Relaxed structures: Nb8Ir

Films of Nb8Ir with (110) faces were cut to different thicknesses. Each has the bulk's composition, and bare surfaces. The in-plane lattice was held at the bulk's, and all atoms relaxed.

Nb8Ir (I4/mmm), relaxed in PBEsol:
{"group": "I4/mmm", "cell": {"a": 9.686, "c": 3.269}, "sites": [["Ir", "2a", 0, 0, 0], ["Nb", "8h", 0.1641, 0.1641, 0.5], ["Nb", "8i", 0, 0.3303, 0]]}

The (110) surface of Nb8Ir (I4/mmm), 6.8 Å film, relaxed in r2SCAN:
9
Lattice="7.0976 -0.0018 0 -0.7657 3.2086 0 0 0 17.5239" pbc="T T F"
Nb 0 0 6.528
Nb 4.504 1.075 6.551
Nb 1.827 2.132 6.551
Nb 2.182 0.521 8.762
Ir -0.383 1.604 8.762
Nb 4.15 2.686 8.762
Nb 0 0 10.996
Nb 4.504 1.075 10.973
Nb 1.827 2.132 10.973

The (110) surface of Nb8Ir (I4/mmm), 6.8 Å film, relaxed in PBEsol:
9
Lattice="7.0414 0 0 -0.7588 3.1797 0 0 0 17.5239" pbc="T T F"
Nb 0 0 6.555
Nb 4.459 1.064 6.565
Nb 1.824 2.116 6.565
Nb 2.167 0.517 8.762
Ir -0.379 1.59 8.762
Nb 4.115 2.663 8.762
Nb 0 0 10.969
Nb 4.459 1.064 10.959
Nb 1.824 2.116 10.959

The (110) surface of Nb8Ir (I4/mmm), 13.7 Å film, relaxed in r2SCAN:
18
Lattice="7.0976 -0.0018 0 -0.7657 3.2086 0 0 0 24.3729" pbc="T T F"
Nb 0 0 6.527
Nb 4.481 1.069 6.509
Nb 1.851 2.137 6.509
Nb 2.197 0.524 8.734
Ir -0.383 1.604 8.705
Nb 4.135 2.682 8.734
Nb 0 0 11.015
Nb 4.504 1.075 11.017
Nb 1.828 2.132 11.017
Nb 2.211 0.528 13.356
Nb -0.383 1.604 13.358
Nb 4.121 2.679 13.356
Nb 4.518 1.078 15.638
Nb 1.814 2.129 15.638
Ir 0 0 15.668
Nb -0.383 1.604 17.846
Nb 2.234 0.533 17.864
Nb 4.098 2.674 17.864

The (110) surface of Nb8Ir (I4/mmm), 13.7 Å film, relaxed in PBEsol:
18
Lattice="7.0414 0 0 -0.7588 3.1797 0 0 0 24.3729" pbc="T T F"
Nb 0 0 6.564
Nb 4.451 1.062 6.556
Nb 1.831 2.117 6.556
Ir -0.379 1.59 8.738
Nb 2.181 0.52 8.763
Nb 4.102 2.659 8.763
Nb 0 0 11.027
Nb 4.466 1.066 11.027
Nb 1.816 2.114 11.027
Nb 2.196 0.524 13.346
Nb -0.379 1.59 13.346
Nb 4.087 2.656 13.346
Ir 0 0 15.634
Nb 4.481 1.069 15.61
Nb 1.801 2.11 15.61
Nb 2.211 0.528 17.817
Nb -0.379 1.59 17.808
Nb 4.072 2.652 17.817

The (110) surface of Nb8Ir (I4/mmm), 20.5 Å film, relaxed in r2SCAN:
27
Lattice="7.0976 -0.0018 0 -0.7657 3.2086 0 0 0 31.2219" pbc="T T F"
Nb 0 0 6.491
Nb 4.48 1.069 6.477
Nb 1.851 2.137 6.477
Nb 2.196 0.524 8.703
Ir -0.383 1.604 8.67
Nb 4.136 2.683 8.703
Nb 0 0 10.985
Nb 4.506 1.075 10.983
Nb 1.826 2.131 10.983
Nb 2.22 0.53 13.327
Nb -0.383 1.604 13.347
Nb 4.112 2.677 13.327
Ir 0 0 15.611
Nb 4.509 1.076 15.611
Nb 1.823 2.131 15.611
Nb 2.22 0.53 17.895
Nb -0.383 1.604 17.875
Nb 4.112 2.677 17.895
Nb 0 0 20.237
Nb 4.506 1.075 20.239
Nb 1.826 2.131 20.239
Nb 2.196 0.524 22.519
Nb 4.136 2.683 22.519
Ir -0.383 1.604 22.552
Nb 0 0 24.731
Nb 4.48 1.069 24.745
Nb 1.851 2.137 24.745

The (110) surface of Nb8Ir (I4/mmm), 20.5 Å film, relaxed in PBEsol:
27
Lattice="7.0414 0 0 -0.7588 3.1797 0 0 0 31.2219" pbc="T T F"
Nb 0 0 6.559
Nb 4.448 1.062 6.551
Nb 1.834 2.118 6.551
Ir -0.379 1.59 8.73
Nb 2.18 0.52 8.759
Nb 4.103 2.659 8.759
Nb 0 0 11.022
Nb 4.469 1.067 11.02
Nb 1.813 2.113 11.02
Nb 2.202 0.526 13.344
Nb 4.08 2.654 13.344
Nb -0.379 1.59 13.363
Ir 0 0 15.611
Nb 4.472 1.067 15.611
Nb 1.811 2.112 15.611
Nb 2.202 0.526 17.878
Nb -0.379 1.59 17.859
Nb 4.08 2.654 17.878
Nb 0 0 20.2
Nb 4.469 1.067 20.202
Nb 1.813 2.113 20.202
Nb 2.18 0.52 22.463
Ir -0.379 1.59 22.492
Nb 4.103 2.659 22.463
Nb 0 0 24.663
Nb 4.448 1.062 24.67
Nb 1.834 2.118 24.67
